Relaxed structures: Tl3Br2I

A uniaxial stress strained Tl3Br2I along [0001]. Positive strain is tensile. Indices refer to the conventional cell of the ordered crystal (P-6m2). The atoms and the rest of the lattice relaxed, so that the only stress is the imposed one.

Tl3Br2I (P-6m2), -0.5% uniaxial strain along [0001], relaxed in PBEsol (Quantum ESPRESSO):
{"group": "P-6m2", "cell": {"a": 4.541, "c": 12.303}, "sites": [["Br", "2h", "1/3", "2/3", 0.3379], ["I", "1a", 0, 0, 0], ["Tl", "1f", "2/3", "1/3", 0.5], ["Tl", "2i", "2/3", "1/3", 0.1788]]}

Tl3Br2I (P-6m2), +0.5% uniaxial strain along [0001], relaxed in PBEsol (Quantum ESPRESSO):
{"group": "P-6m2", "cell": {"a": 4.522, "c": 12.426}, "sites": [["Br", "2h", "1/3", "2/3", 0.338], ["I", "1a", 0, 0, 0], ["Tl", "1f", "2/3", "1/3", 0.5], ["Tl", "2i", "2/3", "1/3", 0.1786]]}

Tl3Br2I (P-6m2), +1% uniaxial strain along [0001], relaxed in PBEsol (Quantum ESPRESSO):
{"group": "P-6m2", "cell": {"a": 4.507, "c": 12.488}, "sites": [["Br", "2h", "1/3", "2/3", 0.3381], ["I", "1a", 0, 0, 0], ["Tl", "1f", "2/3", "1/3", 0.5], ["Tl", "2i", "2/3", "1/3", 0.1786]]}

Tl3Br2I (P-6m2), +1% uniaxial strain along [0001], other dimensions held, relaxed in PBEsol (Quantum ESPRESSO):
{"group": "P-6m2", "cell": {"a": 4.531, "c": 12.488}, "sites": [["Br", "2h", "1/3", "2/3", 0.338], ["I", "1a", 0, 0, 0], ["Tl", "1f", "2/3", "1/3", 0.5], ["Tl", "2i", "2/3", "1/3", 0.1785]]}
